Relaxed point defects in PdK2C2 (P-3m1)

Each is one defect in a periodic cell, named by the atoms that it adds and removes. Nearby atoms may have rearranged, and its site needn't be the most stable one. Unless it was free, the lattice is the bulk crystal's, which may come from another functional.

K in place of one C atom (C19K21Pd10, charge +3), loosely relaxed in r2SCAN:
50
Lattice="7.6701 -4.4283 -5.2601 5.1134 8.8567 -5.2601 10.2268 0 5.2601" pbc="T T T"
Pd 12.822 4.411 -9.946
C 12.838 4.394 -8.033
C 10.272 -0.084 -7.514
C 17.956 4.405 -7.192
K 12.825 1.235 -6.765
Pd 12.831 4.405 -6.144
K 10.131 5.942 -5.861
Pd 10.276 -0.003 -5.352
Pd 15.409 0.012 -5.195
Pd 7.66 4.394 -5.187
Pd 17.973 4.421 -5.202
K 12.793 -1.428 -3.852
C 12.804 4.395 -3.872
K 5.15 2.826 -3.813
K 20.33 2.664 -3.694
K 15.423 2.93 -3.71
K 12.823 7.348 -3.668
K 7.835 -1.252 -3.624
K 10.208 2.888 -3.649
K 7.78 7.337 -3.43
C 5.112 -0.108 -3.197
C 10.299 0.037 -3.207
C 15.389 0.018 -3.199
C 7.671 4.39 -3.195
C 17.97 4.454 -3.199
C 12.816 4.382 -2.59
K 15.316 -2.894 -2.076
C 5.123 -0.099 -1.931
C 15.384 -0.013 -1.935
C 10.24 0.055 -1.931
C 7.728 4.409 -1.931
C 17.969 4.44 -1.932
K 12.848 1.381 -1.495
K 10.483 -2.809 -1.38
K 17.901 1.444 -1.391
K 2.618 1.47 -1.401
K 7.643 1.505 -1.379
K 10.265 5.884 -1.377
K 15.407 5.856 -1.367
Pd 12.839 4.34 -0.433
Pd 15.354 -0.089 0.057
Pd 5.15 0.008 0.077
Pd 10.187 0.072 0.218
K 15.307 -2.953 1.364
K 10.305 3.02 1.454
K 12.619 -1.366 1.671
C 12.864 4.305 1.729
C 5.158 0.02 2.064
C 10.189 0.042 2.335
C 10.221 0.005 3.614

K in place of one C atom (C19K21Pd10, charge -1), relaxed in r2SCAN:
50
Lattice="7.6701 -4.4283 -5.2601 5.1134 8.8567 -5.2601 10.2268 0 5.2601" pbc="T T T"
Pd 12.802 4.428 -10.06
K 10.254 5.86 -8.727
C 12.768 4.432 -8.002
C 10.249 -0.108 -7.457
C 18.009 4.417 -7.241
K 12.822 1.409 -6.854
Pd 12.768 4.431 -5.967
K 10.195 5.922 -5.546
Pd 10.29 -0.028 -5.348
Pd 7.624 4.344 -5.24
Pd 17.971 4.431 -5.243
K 15.273 3.059 -3.92
K 12.845 -1.448 -3.79
K 10.313 2.857 -3.829
C 12.737 4.431 -3.753
K 12.954 7.308 -3.777
K 5.092 2.87 -3.748
K 7.875 -1.411 -3.555
K 20.491 2.716 -3.613
K 7.63 7.414 -3.452
C 5.11 -0.044 -3.243
C 10.346 0.021 -3.241
C 15.397 0.02 -3.245
C 7.714 4.337 -3.245
C 17.895 4.429 -3.246
C 12.76 4.415 -2.464
C 5.12 -0.002 -1.981
C 10.313 0.045 -1.968
C 15.369 -0.039 -1.983
C 7.755 4.375 -1.984
C 17.867 4.418 -1.982
K 15.436 -2.992 -1.743
K 10.319 -2.908 -1.548
K 17.891 1.429 -1.499
K 7.736 1.47 -1.46
K 12.847 1.461 -1.541
K 10.296 5.895 -1.414
K 2.503 1.416 -1.281
K 15.342 5.962 -1.294
Pd 12.788 4.358 -0.312
Pd 15.35 -0.087 0.016
Pd 5.186 0.054 0.023
Pd 7.746 4.432 0.017
Pd 10.257 0.054 0.124
K 10.294 2.937 1.485
K 12.618 -1.393 1.595
C 12.809 4.297 1.789
C 5.237 0.005 2.016
C 10.23 0.031 2.259
C 10.239 0.001 3.545

K in place of one C atom (C19K21Pd10, charge +2, atomic moments summing to 0.6 μB), relaxed in r2SCAN:
50
Lattice="7.6701 -4.4283 -5.2601 5.1134 8.8567 -5.2601 10.2268 0 5.2601" pbc="T T T"
Pd 12.734 4.461 -10.033
C 12.73 4.45 -8.069
K 10.179 5.961 -7.857
C 10.262 -0.083 -7.547
C 17.943 4.347 -7.31
K 12.805 1.279 -6.779
Pd 12.754 4.436 -6.12
Pd 10.293 -0.076 -5.413
Pd 7.746 4.401 -5.326
Pd 17.944 4.419 -5.307
K 10.293 5.87 -4.534
K 5.179 2.92 -3.867
K 12.857 -1.547 -3.838
K 7.757 -1.307 -3.775
K 15.331 2.971 -3.776
C 12.761 4.435 -3.841
K 10.249 2.73 -3.723
K 20.399 2.771 -3.71
K 12.961 7.451 -3.653
K 7.592 7.409 -3.469
C 10.317 -0.074 -3.292
C 5.115 0.008 -3.314
C 15.361 -0.001 -3.31
C 7.791 4.421 -3.319
C 17.902 4.435 -3.321
C 12.782 4.436 -2.562
C 5.129 0.001 -2.05
C 7.785 4.425 -2.053
C 17.916 4.404 -2.057
C 10.28 -0.012 -2.019
C 15.366 -0.021 -2.046
K 10.365 -2.868 -1.503
K 15.343 -2.926 -1.523
K 2.597 1.423 -1.481
K 12.838 1.419 -1.527
K 17.909 1.433 -1.492
K 7.686 1.468 -1.419
K 15.446 5.939 -1.388
K 10.256 5.892 -1.11
Pd 12.847 4.382 -0.422
Pd 5.143 -0.061 -0.058
Pd 15.356 -0.036 -0.045
Pd 7.726 4.427 -0.047
Pd 10.267 0.04 0.097
K 12.709 -1.413 1.397
K 10.264 2.956 1.501
C 12.839 4.344 1.697
C 5.15 -0.101 1.945
C 10.255 0.053 2.231
C 10.223 0.038 3.507

Pd in place of one K atom (C20K19Pd11, charge +1), loosely relaxed in r2SCAN:
50
Lattice="7.6701 -4.4283 -5.2601 5.1134 8.8567 -5.2601 10.2268 0 5.2601" pbc="T T T"
C 12.974 4.918 -8.529
C 10.143 0.054 -7.284
C 12.871 4.561 -7.3
C 17.99 4.356 -7.236
K 10.393 6.101 -7.042
K 12.802 1.399 -6.694
Pd 7.749 -4.13 -5.294
Pd 9.988 -0.179 -5.281
Pd 12.795 4.356 -5.334
Pd 18.015 4.363 -5.23
Pd 7.724 4.481 -5.243
Pd 8.74 -2.096 -3.809
K 12.673 -1.556 -3.781
K 10.161 2.861 -3.831
K 5.098 3.013 -3.807
K 12.714 7.364 -3.807
K 7.661 7.461 -3.833
K 15.386 2.893 -3.736
K 20.559 3.056 -3.732
C 9.883 -0.394 -3.272
C 12.76 4.358 -3.315
C 15.23 -0.027 -3.246
C 4.967 0.101 -3.24
C 7.672 4.432 -3.245
C 17.966 4.419 -3.239
C 10.092 -0.201 -2.022
C 15.238 0.037 -1.981
C 4.953 0.082 -1.976
C 7.637 4.346 -1.982
C 12.776 4.422 -2.049
C 17.97 4.465 -1.974
K 7.557 1.256 -1.771
K 2.539 1.53 -1.63
K 10.162 5.859 -1.525
K 15.382 5.924 -1.504
K 15.33 -2.844 -1.422
K 12.731 1.473 -1.437
K 17.8 1.479 -1.395
K 10.38 -3.085 -1.264
Pd 10.186 -0.057 -0.047
Pd 5.051 0.026 0.019
Pd 15.244 0.086 0.024
Pd 7.606 4.336 0.013
Pd 12.793 4.491 -0.036
K 12.778 -1.494 1.508
K 10.152 2.999 1.498
C 5.14 -0.045 2.022
C 10.198 0.014 1.96
C 12.751 4.52 1.97
C 10.191 0.059 3.227

Pd in place of one K atom (C20K19Pd11, charge -1), loosely relaxed in r2SCAN:
50
Lattice="7.6701 -4.4283 -5.2601 5.1134 8.8567 -5.2601 10.2268 0 5.2601" pbc="T T T"
C 12.972 4.869 -8.517
C 10.19 0.093 -7.292
C 12.85 4.438 -7.319
C 17.98 4.371 -7.238
K 10.475 6.126 -7.121
K 12.785 1.406 -6.674
Pd 7.717 -4.209 -5.296
Pd 10.054 -0.126 -5.303
Pd 12.771 4.305 -5.319
Pd 17.993 4.386 -5.23
Pd 7.735 4.465 -5.239
Pd 8.719 -2.09 -3.798
K 12.65 -1.547 -3.771
K 10.199 2.822 -3.826
K 12.762 7.352 -3.826
K 7.624 7.48 -3.823
K 15.379 2.912 -3.731
K 5.065 3.034 -3.749
K 20.584 3.053 -3.702
C 9.937 -0.353 -3.281
C 12.764 4.355 -3.316
C 15.254 -0.027 -3.244
C 4.91 0.138 -3.235
C 7.676 4.411 -3.241
C 17.959 4.437 -3.235
C 10.184 -0.11 -2.054
C 12.78 4.429 -2.052
C 15.245 0.046 -1.981
C 4.897 0.116 -1.973
C 7.641 4.327 -1.98
C 17.963 4.471 -1.971
K 7.58 1.166 -1.854
K 10.175 5.86 -1.558
K 12.717 1.49 -1.479
K 2.443 1.555 -1.538
K 15.354 5.939 -1.457
K 15.371 -2.855 -1.385
K 17.837 1.44 -1.363
K 10.303 -3.036 -1.294
Pd 10.229 0.004 -0.052
Pd 5.042 0.014 0.018
Pd 15.22 0.1 0.027
Pd 7.634 4.316 0.015
Pd 12.773 4.507 -0.045
K 12.738 -1.466 1.536
K 10.189 2.967 1.469
C 5.152 -0.055 2.019
C 10.174 -0.01 1.96
C 12.762 4.54 1.963
C 10.153 -0.014 3.225

Pd in place of one K atom (C20K19Pd11, charge -3), relaxed in r2SCAN:
50
Lattice="7.6701 -4.4283 -5.2601 5.1134 8.8567 -5.2601 10.2268 0 5.2601" pbc="T T T"
Pd 12.742 4.49 -10.404
C 12.81 4.279 -8.421
K 10.619 6.139 -7.424
C 10.214 -0.018 -7.156
C 12.804 4.203 -7.158
C 17.808 4.434 -7.246
K 12.799 1.34 -6.675
Pd 7.759 4.381 -5.259
Pd 17.858 4.458 -5.253
Pd 12.808 4.362 -5.174
Pd 10.159 -0.078 -5.146
Pd 7.64 -1.44 -4.886
K 12.86 -1.492 -3.761
K 10.306 2.924 -3.76
K 15.369 2.953 -3.794
K 7.66 7.272 -3.831
K 12.738 7.418 -3.839
K 5.068 2.945 -3.7
K 20.456 2.938 -3.665
C 7.705 4.313 -3.256
C 17.927 4.474 -3.254
C 10.368 0.027 -3.164
C 15.35 0.023 -3.245
C 4.962 0.068 -3.24
C 12.822 4.487 -3.175
K 9.9 -2.777 -2.143
K 7.676 1.023 -2.146
C 15.351 0.008 -1.974
C 4.899 0.1 -1.975
C 7.705 4.286 -1.989
C 17.978 4.456 -1.989
C 10.403 0.08 -1.899
C 12.816 4.496 -1.909
K 10.217 5.885 -1.463
K 15.376 5.937 -1.475
K 15.345 -2.928 -1.379
K 17.9 1.418 -1.4
K 2.402 1.522 -1.377
K 12.852 1.538 -1.405
Pd 4.992 0.031 0.014
Pd 15.414 -0.033 0.041
Pd 7.719 4.354 0.006
Pd 10.256 0.03 0.086
Pd 12.792 4.478 0.09
K 12.734 -1.433 1.454
K 10.212 2.927 1.773
C 5.019 -0.009 2.008
C 10.158 -0.04 2.09
C 12.782 4.462 2.096
C 10.161 -0.011 3.358

Pd in place of one K atom (C20K19Pd11, charge -2, atomic moments summing to 0.5 μB), loosely relaxed in r2SCAN:
50
Lattice="7.6701 -4.4283 -5.2601 5.1134 8.8567 -5.2601 10.2268 0 5.2601" pbc="T T T"
C 12.798 4.329 -8.424
C 17.819 4.432 -7.263
K 10.565 6.102 -7.33
C 10.189 -0.023 -7.154
C 12.802 4.232 -7.163
K 12.777 1.353 -6.675
Pd 7.747 4.399 -5.279
Pd 17.859 4.456 -5.273
Pd 12.803 4.353 -5.173
Pd 7.628 -4.346 -5.143
Pd 10.135 -0.073 -5.143
Pd 7.636 -1.471 -4.858
K 12.837 -1.489 -3.766
K 10.285 2.936 -3.766
K 15.38 2.955 -3.801
K 7.654 7.3 -3.816
K 12.747 7.411 -3.849
K 5.075 2.94 -3.707
K 20.445 2.941 -3.693
C 5.036 0.042 -3.253
C 15.349 0.017 -3.261
C 7.691 4.336 -3.274
C 17.923 4.478 -3.278
C 10.322 0.01 -3.161
C 12.819 4.462 -3.17
K 7.681 1.089 -2.051
K 9.966 -2.806 -2.031
C 15.373 -0.001 -1.994
C 4.941 0.091 -1.993
C 7.687 4.307 -2.009
C 17.965 4.466 -2.014
C 10.386 0.062 -1.898
C 12.812 4.476 -1.904
K 10.218 5.883 -1.462
K 15.362 5.945 -1.473
K 15.338 -2.944 -1.397
K 17.903 1.437 -1.392
K 2.427 1.51 -1.379
K 12.854 1.516 -1.427
Pd 15.427 -0.052 0.025
Pd 5.011 0.025 -0.002
Pd 7.697 4.351 -0.01
Pd 10.268 0.026 0.093
Pd 12.788 4.464 0.094
K 12.748 -1.429 1.464
K 10.214 2.927 1.741
C 5.036 -0.011 1.992
C 10.18 -0.029 2.099
C 12.779 4.449 2.101
C 10.171 0.008 3.365

Pd in place of one C atom (C19K20Pd11, charge +2), loosely relaxed in r2SCAN:
50
Lattice="7.6701 -4.4283 -5.2601 5.1134 8.8567 -5.2601 10.2268 0 5.2601" pbc="T T T"
Pd 12.647 3.871 -8.662
C 17.883 4.387 -7.274
C 10.213 -0.031 -7.242
C 12.74 4.324 -6.933
K 10.106 5.902 -6.856
K 12.815 1.263 -6.629
Pd 10.202 -0.05 -5.276
Pd 7.671 4.402 -5.277
Pd 17.805 4.447 -5.279
Pd 12.771 4.511 -5.139
K 7.947 7.246 -3.892
K 12.803 -1.506 -3.798
K 20.012 2.761 -3.811
K 5.203 2.914 -3.821
K 10.168 2.893 -3.722
K 15.362 2.886 -3.679
K 12.785 7.476 -3.713
K 7.651 -1.315 -3.618
C 5.113 -0.031 -3.272
C 10.247 -0.039 -3.299
C 15.338 -0.02 -3.27
C 7.692 4.397 -3.273
C 17.778 4.462 -3.275
C 12.78 4.455 -3.155
C 10.224 -0.052 -2.038
C 5.19 -0.046 -2.011
C 15.321 -0.016 -2.006
C 7.708 4.403 -2.009
C 17.82 4.408 -2.013
C 12.808 4.392 -1.893
K 2.78 1.494 -1.708
K 10.297 -2.98 -1.583
K 15.223 -2.913 -1.513
K 12.777 1.397 -1.485
K 10.21 5.874 -1.476
K 15.37 5.972 -1.468
K 17.846 1.427 -1.371
K 7.69 1.5 -1.411
Pd 18.075 -3.852 -0.271
Pd 10.216 -0.079 -0.061
Pd 5.211 -0.009 -0.018
Pd 15.333 -0.027 -0.006
Pd 12.823 4.338 0.038
Pd 7.723 4.401 -0.006
K 12.794 -1.492 1.403
K 10.199 2.924 1.551
C 10.246 -0.037 1.897
C 5.157 -0.007 1.984
C 12.82 4.363 2.017
C 10.252 0.072 3.152

Pd in place of one C atom (C19K20Pd11, charge -2), loosely relaxed in r2SCAN:
50
Lattice="7.6701 -4.4283 -5.2601 5.1134 8.8567 -5.2601 10.2268 0 5.2601" pbc="T T T"
Pd 12.888 4.222 -8.005
C 18.028 4.377 -7.302
C 10.159 -0.089 -7.213
K 9.979 5.966 -6.865
C 12.712 5.534 -6.714
K 12.78 1.338 -6.643
Pd 7.555 4.327 -5.298
Pd 17.951 4.376 -5.3
Pd 10.229 -0.034 -5.237
Pd 12.767 4.422 -5.153
K 12.828 7.294 -4.126
K 10.208 2.934 -3.876
K 15.342 2.915 -3.903
K 7.82 7.267 -3.861
K 12.825 -1.497 -3.759
K 20.378 2.885 -3.794
K 7.664 -1.49 -3.725
K 5.028 2.948 -3.736
C 15.377 -0.066 -3.297
C 5.048 0.042 -3.3
C 10.293 0.02 -3.264
C 7.64 4.31 -3.298
C 17.812 4.389 -3.302
C 12.776 4.242 -3.162
C 15.341 -0.077 -2.034
C 10.329 0.035 -2.006
C 5.06 0.09 -2.039
C 7.696 4.312 -2.036
C 17.741 4.363 -2.041
C 12.746 4.334 -1.899
K 10.414 -2.931 -1.609
K 7.727 1.382 -1.597
K 12.829 1.486 -1.552
K 10.266 5.857 -1.587
K 15.429 -3.055 -1.466
K 17.871 1.418 -1.538
K 15.224 5.896 -1.484
K 2.506 1.441 -1.422
Pd 10.327 0.009 -0.03
Pd 15.307 -0.038 -0.037
Pd 5.155 0.059 -0.043
Pd 7.727 4.331 -0.035
Pd 12.709 4.391 0.072
K 12.748 -1.512 1.448
K 10.226 2.86 1.489
C 10.251 -0.053 1.952
C 5.24 -0.01 1.957
C 12.694 4.358 2.048
C 10.262 -0.069 3.217
Pd 10.264 -0.021 5.201

Pd in place of one C atom (C19K20Pd11, charge +1, atomic moments summing to 0.6 μB), loosely relaxed in r2SCAN:
50
Lattice="7.6701 -4.4283 -5.2601 5.1134 8.8567 -5.2601 10.2268 0 5.2601" pbc="T T T"
Pd 12.436 4.094 -8.738
C 17.919 4.401 -7.26
C 10.18 -0.038 -7.25
C 12.634 4.315 -6.974
K 10.103 5.878 -6.805
K 12.776 1.326 -6.72
Pd 10.206 -0.018 -5.287
Pd 7.654 4.409 -5.265
Pd 17.817 4.445 -5.265
Pd 12.781 4.461 -5.142
K 5.209 2.932 -3.88
K 10.205 2.916 -3.751
K 7.82 7.31 -3.823
K 12.799 7.43 -3.775
K 12.808 -1.524 -3.745
K 19.943 2.657 -3.664
K 15.34 2.911 -3.7
K 7.678 -1.36 -3.644
C 5.134 -0.04 -3.261
C 10.253 -0.017 -3.324
C 15.332 -0.026 -3.26
C 7.702 4.411 -3.263
C 17.765 4.468 -3.262
C 12.804 4.466 -3.153
C 10.217 -0.047 -2.066
C 5.214 -0.069 -2.001
C 15.302 -0.055 -1.997
C 7.705 4.423 -1.999
C 17.787 4.412 -2
C 12.817 4.398 -1.895
K 2.889 1.567 -1.786
K 10.247 -2.999 -1.566
K 12.762 1.408 -1.507
K 10.234 5.878 -1.508
K 15.379 -3.007 -1.36
K 7.689 1.511 -1.434
K 15.333 6.021 -1.396
K 17.805 1.399 -1.328
Pd 0.543 0.448 -0.32
Pd 10.187 -0.065 -0.099
Pd 5.198 -0.042 -0.005
Pd 15.298 -0.043 0.005
Pd 12.809 4.316 0.043
Pd 7.691 4.434 0.003
K 12.761 -1.485 1.446
K 10.194 2.914 1.549
C 10.235 -0.021 1.854
C 5.165 -0.027 1.997
C 12.801 4.299 2.016
C 10.384 0.114 3.095

Pd in place of one C atom (C19K20Pd11, charge -1, atomic moments summing to 0.7 μB), loosely relaxed in r2SCAN:
50
Lattice="7.6701 -4.4283 -5.2601 5.1134 8.8567 -5.2601 10.2268 0 5.2601" pbc="T T T"
Pd 12.794 4.211 -8.01
C 17.99 4.376 -7.307
C 10.176 -0.074 -7.207
K 10.026 5.955 -6.865
C 12.76 5.539 -6.729
K 12.79 1.299 -6.638
Pd 7.577 4.334 -5.305
Pd 17.919 4.38 -5.308
Pd 10.226 -0.05 -5.23
Pd 12.781 4.429 -5.156
K 12.814 7.329 -4.079
K 10.219 2.922 -3.867
K 15.352 2.907 -3.88
K 7.78 7.279 -3.856
K 12.835 -1.501 -3.772
K 5.055 2.931 -3.758
K 20.358 2.875 -3.828
K 7.655 -1.462 -3.745
C 15.385 -0.056 -3.305
C 5.054 0.026 -3.307
C 10.293 0.008 -3.255
C 7.666 4.327 -3.307
C 17.837 4.396 -3.307
C 12.785 4.245 -3.155
C 15.35 -0.063 -2.043
C 10.319 0.028 -1.996
C 5.059 0.065 -2.045
C 7.716 4.329 -2.045
C 17.787 4.37 -2.046
C 12.766 4.34 -1.897
K 10.402 -2.918 -1.62
K 7.713 1.385 -1.578
K 10.267 5.855 -1.572
K 15.403 -3.037 -1.481
K 17.88 1.415 -1.521
K 12.822 1.467 -1.537
K 15.257 5.893 -1.476
K 2.506 1.443 -1.441
Pd 5.106 0.033 -0.047
Pd 10.287 -0.001 -0.02
Pd 15.301 -0.04 -0.045
Pd 7.73 4.334 -0.043
Pd 12.739 4.38 0.074
K 12.75 -1.505 1.45
K 10.23 2.869 1.49
C 10.236 -0.051 1.964
C 5.195 -0.02 1.951
C 12.721 4.366 2.054
C 10.251 -0.064 3.228
Pd 10.251 -0.008 5.211

C in place of one K atom (C21K19Pd10, charge +1), loosely relaxed in r2SCAN:
50
Lattice="7.6701 -4.4283 -5.2601 5.1134 8.8567 -5.2601 10.2268 0 5.2601" pbc="T T T"
C 12.299 5.652 -8.149
C 10.315 0.11 -7.338
C 17.687 4.327 -7.176
C 12.575 4.919 -7.142
K 12.844 1.421 -6.592
K 9.911 6.055 -6.54
Pd 10.284 0.1 -5.339
Pd 12.797 4.426 -5.306
Pd 17.767 4.376 -5.158
Pd 7.562 4.387 -5.044
Pd 15.382 -0.127 -4.945
C 6.848 -2.558 -4.023
K 12.742 7.324 -3.99
K 12.738 -1.443 -3.94
K 20.519 3.201 -3.828
K 5.095 2.822 -3.703
K 15.417 2.857 -3.718
K 10.226 2.998 -3.645
K 7.488 7.383 -3.617
C 10.383 0.106 -3.359
C 12.878 4.337 -3.312
C 5.274 -0.204 -3.197
C 17.852 4.401 -3.101
C 7.608 4.381 -2.997
C 15.444 -0.142 -2.876
K 15.042 -3.077 -2.216
C 10.472 0.108 -2.102
C 12.878 4.404 -2.05
C 5.037 0.023 -1.977
K 7.74 1.142 -1.841
C 17.82 4.374 -1.831
K 10.174 -2.766 -1.748
C 7.659 4.323 -1.728
K 15.383 5.978 -1.653
C 15.563 -0.28 -1.618
K 13.028 1.438 -1.497
K 2.518 1.589 -1.414
K 17.96 1.417 -1.345
K 10.222 5.832 -1.336
Pd 17.482 -3.439 -0.443
Pd 10.419 -0.026 -0.118
Pd 12.909 4.472 -0.072
Pd 4.937 0.036 0.062
Pd 16.154 -1.109 0.344
K 12.971 -1.532 1.225
K 10.352 2.918 1.571
C 10.303 -0.104 1.835
C 12.904 4.562 1.919
C 4.915 -0.053 2.076
C 10.172 0.077 3.077

C in place of one K atom (C21K19Pd10, charge -1), relaxed in r2SCAN:
50
Lattice="7.6701 -4.4283 -5.2601 5.1134 8.8567 -5.2601 10.2268 0 5.2601" pbc="T T T"
C 12.784 4.395 -8.324
C 17.888 4.43 -7.318
C 12.746 4.218 -7.072
K 10.471 6.058 -7.142
C 10.071 -0.104 -7.022
K 12.703 1.316 -6.679
Pd 7.72 4.464 -5.328
Pd 17.883 4.451 -5.324
Pd 12.732 4.286 -5.069
Pd 7.92 -3.806 -5.001
Pd 9.761 -0.554 -5.02
C 8.782 -2.148 -4.938
K 12.735 -1.535 -3.775
K 10.182 2.864 -3.803
K 5.157 2.997 -3.832
K 15.361 2.969 -3.795
K 7.707 7.41 -3.834
K 12.775 7.388 -3.83
K 20.438 3.02 -3.698
C 15.245 0.027 -3.327
C 5.025 0.064 -3.318
C 7.7 4.421 -3.328
C 17.904 4.45 -3.325
C 10.16 -0.05 -3.052
C 12.772 4.441 -3.056
C 5.071 0.038 -2.058
C 15.212 0.068 -2.063
C 7.665 4.365 -2.064
C 17.941 4.46 -2.06
K 2.634 1.43 -1.988
K 9.96 -2.839 -1.93
C 10.297 0.068 -1.801
K 7.656 1.254 -1.775
C 12.819 4.517 -1.792
K 10.203 5.898 -1.518
K 15.361 -2.858 -1.375
K 12.746 1.586 -1.446
K 15.385 6.053 -1.447
K 17.803 1.418 -1.346
Pd 5.127 -0.01 -0.062
Pd 15.22 0.084 -0.054
Pd 7.633 4.379 -0.067
Pd 10.265 0.065 0.21
Pd 12.809 4.542 0.221
K 12.747 -1.509 1.35
K 10.142 3 1.629
C 5.136 -0.022 1.939
C 10.198 0.044 2.237
C 12.741 4.468 2.245
C 10.253 0.183 3.494

C in place of one K atom (C21K19Pd10, charge -2, atomic moments summing to 0.6 μB), relaxed in r2SCAN:
50
Lattice="7.6701 -4.4283 -5.2601 5.1134 8.8567 -5.2601 10.2268 0 5.2601" pbc="T T T"
C 12.734 4.325 -8.346
C 17.893 4.431 -7.314
K 10.476 6.044 -7.156
C 12.728 4.2 -7.083
C 10.131 -0.058 -7.019
K 12.691 1.332 -6.631
Pd 7.72 4.449 -5.322
Pd 17.881 4.428 -5.32
Pd 12.741 4.307 -5.078
Pd 7.912 -3.825 -5.009
Pd 9.818 -0.539 -5.023
C 8.834 -2.166 -4.934
K 12.725 -1.543 -3.77
K 10.205 2.88 -3.832
K 5.139 3.011 -3.787
K 15.366 2.982 -3.792
K 7.672 7.427 -3.824
K 12.803 7.391 -3.795
K 20.439 2.972 -3.703
C 15.26 0.028 -3.32
C 5.008 0.073 -3.313
C 7.698 4.421 -3.322
C 17.913 4.452 -3.32
C 10.234 0.038 -3.07
C 12.782 4.451 -3.068
K 9.82 -2.749 -2.069
C 5.05 0.043 -2.051
C 15.23 0.073 -2.056
C 7.665 4.365 -2.058
C 17.94 4.459 -2.056
K 2.579 1.449 -1.999
C 10.315 0.106 -1.805
K 7.67 1.232 -1.8
C 12.821 4.519 -1.801
K 12.743 1.598 -1.477
K 10.21 5.892 -1.528
K 15.365 6.061 -1.39
K 15.389 -2.864 -1.339
K 17.849 1.391 -1.301
Pd 5.107 -0.025 -0.058
Pd 7.628 4.367 -0.06
Pd 15.208 0.083 -0.048
Pd 10.263 0.076 0.202
Pd 12.799 4.512 0.208
K 12.718 -1.512 1.351
K 10.158 2.993 1.65
C 5.139 -0.032 1.941
C 10.203 0.034 2.229
C 12.758 4.46 2.234
C 10.218 0.112 3.499

C in place of one Pd atom (C21K20Pd9, charge +2, atomic moments summing to 1.2 μB), loosely relaxed in r2SCAN:
50
Lattice="7.6701 -4.4283 -5.2601 5.1134 8.8567 -5.2601 10.2268 0 5.2601" pbc="T T T"
C 12.784 4.429 -9.18
C 12.786 4.429 -7.869
C 10.214 0.002 -7.256
C 17.912 4.413 -7.261
K 12.784 1.335 -6.724
K 10.115 5.953 -6.735
Pd 12.793 4.411 -5.815
Pd 17.921 4.41 -5.265
Pd 7.67 4.456 -5.265
Pd 10.195 -0.021 -5.093
K 12.656 7.323 -3.854
K 12.797 -1.467 -3.782
K 5.134 2.934 -3.835
K 15.372 2.915 -3.832
K 10.196 2.974 -3.78
K 7.65 -1.391 -3.691
K 20.381 2.891 -3.747
K 7.738 7.337 -3.687
C 12.798 4.416 -3.63
C 5.118 0.002 -3.265
C 15.338 -0.003 -3.264
C 7.661 4.442 -3.267
C 17.905 4.422 -3.266
C 10.218 0.011 -2.922
C 12.796 4.424 -2.351
C 5.104 0.009 -2.001
C 15.35 -0.011 -2
C 7.679 4.436 -2.003
C 17.889 4.427 -2.002
K 15.278 -2.91 -1.583
C 10.215 0.018 -1.644
K 15.361 5.82 -1.58
K 2.638 1.538 -1.518
K 12.815 1.46 -1.493
K 10.219 5.898 -1.484
K 10.356 -2.895 -1.415
K 7.644 1.519 -1.438
K 17.874 1.491 -1.43
Pd 12.81 4.452 -0.178
Pd 5.094 0.026 -0.002
Pd 15.368 -0.018 -0.002
Pd 7.665 4.427 -0.004
Pd 10.239 0.016 0.542
K 12.894 -1.52 1.464
K 10.235 3.096 1.454
C 5.102 0.018 1.995
C 12.803 4.43 1.986
C 10.223 0.002 2.598
C 10.227 0.002 3.908
C 10.228 0.002 5.254

C in place of one Pd atom (C21K20Pd9, charge +4), loosely relaxed in r2SCAN:
50
Lattice="7.6701 -4.4283 -5.2601 5.1134 8.8567 -5.2601 10.2268 0 5.2601" pbc="T T T"
C 12.782 4.426 -9.196
C 12.786 4.424 -7.88
C 10.212 0.003 -7.258
C 17.912 4.414 -7.258
K 12.736 1.33 -6.703
K 10.137 5.947 -6.735
Pd 12.795 4.404 -5.862
Pd 7.644 4.444 -5.261
Pd 17.921 4.413 -5.262
Pd 10.201 -0.009 -5.049
K 5.09 2.963 -3.862
K 12.675 7.3 -3.853
K 12.763 -1.449 -3.778
K 10.22 2.948 -3.763
K 15.345 2.928 -3.819
K 20.395 2.862 -3.762
K 7.683 -1.394 -3.696
C 12.801 4.413 -3.667
K 7.717 7.349 -3.689
C 5.126 0.011 -3.27
C 15.343 -0.009 -3.268
C 7.661 4.442 -3.267
C 17.902 4.415 -3.266
C 10.222 0.013 -2.885
C 12.801 4.423 -2.386
C 5.114 0.016 -2
C 15.357 -0.012 -1.998
C 7.677 4.44 -1.997
C 17.89 4.419 -1.997
K 15.295 -2.916 -1.581
C 10.221 0.023 -1.604
K 15.333 5.83 -1.578
K 7.67 1.503 -1.451
K 12.789 1.48 -1.509
K 2.624 1.569 -1.504
K 10.251 5.876 -1.487
K 10.342 -2.871 -1.415
K 17.924 1.464 -1.405
Pd 12.793 4.441 -0.221
Pd 5.087 0.022 -0.004
Pd 15.355 -0.019 -0.005
Pd 7.672 4.425 -0.003
Pd 10.213 0.017 0.589
K 10.278 3.105 1.431
K 12.875 -1.512 1.464
C 5.107 0.016 1.993
C 12.806 4.432 1.985
C 10.232 0.007 2.605
C 10.236 0.006 3.921
C 10.23 0.002 5.253
